Relaxed structures: Pm-3m CsCl(110) on P21/m TiS3(001)

3 cells of CsCl(110) on 4 of TiS3(001), with [1-11] along [010]; the film is strained by −0.5% and −4.0% in the plane and +1.5% along its normal. The learned potential PET-MAD placed the film on the substrate, for up to three pairs of terminations. DFT then relaxed up to 6 Å on each side of the interface, with the rest of the substrate held and the rest of the film rigid, and the same atoms of each slab alone.

The interface (21 Cl, 21 Cs, 72 S and 24 Ti atoms), relaxed in r2SCAN+rVV10:
138
Lattice="6.8057 0 0 0 9.9758 0 0 0 57.6" pbc="T T F"
S 0.845 1.92 6.681
S 4.248 1.92 6.681
S 0.856 4.876 6.677
S 4.258 4.876 6.677
S 0.845 6.908 6.681
S 4.248 6.908 6.681
S 0.856 9.864 6.677
S 4.258 9.864 6.677
Ti 2.552 0.905 8.177
Ti 5.955 0.905 8.177
Ti 2.552 5.892 8.177
Ti 5.955 5.892 8.177
S 2.553 3.399 9.077
S 5.955 3.399 9.077
S 2.553 8.387 9.077
S 5.955 8.387 9.077
S 0.852 0.9 9.941
S 4.254 0.9 9.941
S 0.852 5.888 9.941
S 4.254 5.888 9.941
Ti 0.851 3.394 10.836
Ti 4.253 3.394 10.836
Ti 0.851 8.382 10.836
Ti 4.253 8.382 10.836
S 2.552 2.369 12.325
S 5.955 2.369 12.325
S 2.552 7.357 12.325
S 5.955 7.357 12.325
S 2.552 4.398 12.353
S 5.955 4.398 12.353
S 2.552 9.386 12.353
S 5.955 9.386 12.353
S 0.851 1.03 15.387
S 4.253 1.03 15.387
S 0.851 3.06 15.414
S 4.253 3.06 15.414
S 0.851 6.018 15.387
S 4.253 6.018 15.387
S 0.851 8.047 15.414
S 4.253 8.047 15.414
Ti 2.552 2.034 16.903
Ti 5.955 2.034 16.903
Ti 2.552 7.022 16.903
Ti 5.955 7.022 16.903
S 2.552 4.532 17.8
S 5.955 4.532 17.8
S 2.552 9.519 17.8
S 5.955 9.519 17.8
S 0.851 2.034 18.676
S 4.253 2.034 18.676
S 0.851 7.022 18.676
S 4.253 7.022 18.676
Ti 0.851 4.531 19.573
Ti 4.253 4.531 19.573
Ti 0.851 9.519 19.573
Ti 4.253 9.519 19.573
S 2.552 0.547 21.089
S 5.955 0.547 21.089
S 2.552 3.506 21.062
S 5.955 3.506 21.062
S 2.552 5.535 21.089
S 5.955 5.535 21.089
S 2.552 8.494 21.062
S 5.955 8.494 21.062
S 0.851 2.167 24.124
S 4.253 2.167 24.124
S 0.851 7.155 24.124
S 4.253 7.155 24.124
S 0.851 4.196 24.151
S 4.253 4.196 24.151
S 0.851 9.184 24.151
S 4.253 9.184 24.151
Ti 2.552 3.171 25.64
Ti 5.955 3.171 25.64
Ti 2.552 8.159 25.64
Ti 5.955 8.159 25.64
S 2.557 0.681 26.543
S 5.96 0.681 26.537
S 2.547 5.662 26.531
S 5.952 5.665 26.538
S 0.851 3.171 27.414
S 4.254 3.17 27.414
S 0.851 8.159 27.409
S 4.254 8.159 27.408
Ti 0.851 0.686 28.312
Ti 4.27 0.68 28.312
Ti 0.853 5.657 28.305
Ti 4.238 5.662 28.305
S 2.546 1.692 29.832
S 5.946 1.698 29.827
S 2.546 4.654 29.827
S 5.947 4.657 29.832
S 2.539 6.686 29.787
S 5.941 6.698 29.774
S 2.582 9.627 29.795
S 5.983 9.64 29.811
Cs 3.886 3.211 33.138
Cl 0.483 3.212 33.198
Cl 4.947 9.87 33.214
Cl 2.738 6.531 33.264
Cs 6.14 6.533 33.327
Cs 1.546 9.871 33.25
Cl 2.719 1.55 36.124
Cs 6.114 1.559 36.129
Cs 1.607 4.853 36.14
Cl 4.998 4.863 36.144
Cl 0.449 8.206 36.157
Cs 3.847 8.207 36.152
Cl 0.454 3.21 39.078
Cs 3.857 3.21 39.078
Cl 2.722 6.535 39.078
Cs 6.125 6.535 39.078
Cs 1.588 9.861 39.078
Cl 4.991 9.861 39.078
Cl 2.722 1.548 42.014
Cs 6.125 1.548 42.014
Cs 1.588 4.873 42.014
Cl 4.991 4.873 42.014
Cl 0.454 8.198 42.014
Cs 3.857 8.198 42.014
Cl 0.454 3.21 44.95
Cs 3.857 3.21 44.95
Cl 2.722 6.535 44.95
Cs 6.125 6.535 44.95
Cs 1.588 9.861 44.95
Cl 4.991 9.861 44.95
Cl 2.725 1.547 47.918
Cs 6.132 1.554 47.902
Cs 1.595 4.879 47.902
Cl 4.993 4.872 47.918
Cl 0.456 8.197 47.918
Cs 3.863 8.204 47.902
Cl 0.45 3.211 50.814
Cs 3.856 3.212 50.835
Cl 2.719 6.537 50.814
Cs 6.124 6.537 50.835
Cs 1.587 9.863 50.835
Cl 4.987 9.862 50.814

The strained slab of Pm-3m CsCl(110) alone (21 Cl and 21 Cs atoms), relaxed in r2SCAN+rVV10:
42
Lattice="6.8057 0 0 0 9.9758 0 0 0 30.72" pbc="T T F"
Cs 3.857 3.212 6.542
Cs 6.129 6.537 6.526
Cs 1.59 9.867 6.543
Cl 0.461 3.209 6.559
Cl 2.727 6.53 6.557
Cl 4.991 9.86 6.56
Cs 6.13 1.548 9.471
Cl 2.725 1.55 9.47
Cs 1.586 4.887 9.475
Cl 4.989 4.872 9.465
Cl 0.451 8.196 9.455
Cs 3.854 8.195 9.47
Cl 0.455 3.209 12.436
Cs 3.858 3.209 12.436
Cl 2.724 6.534 12.436
Cs 6.127 6.534 12.436
Cs 1.59 9.86 12.436
Cl 4.992 9.86 12.436
Cl 2.724 1.546 15.373
Cs 6.127 1.546 15.373
Cs 1.59 4.872 15.373
Cl 4.992 4.872 15.373
Cl 0.455 8.197 15.373
Cs 3.858 8.197 15.373
Cl 0.455 3.209 18.309
Cs 3.858 3.209 18.309
Cl 2.724 6.534 18.309
Cs 6.127 6.534 18.309
Cs 1.59 9.86 18.309
Cl 4.992 9.86 18.309
Cl 2.726 1.546 21.277
Cs 6.133 1.552 21.261
Cs 1.596 4.878 21.261
Cl 4.995 4.871 21.277
Cl 0.458 8.196 21.277
Cs 3.865 8.203 21.261
Cl 0.452 3.21 24.173
Cs 3.857 3.211 24.194
Cl 2.72 6.535 24.173
Cs 6.126 6.536 24.194
Cs 1.589 9.862 24.194
Cl 4.989 9.861 24.173
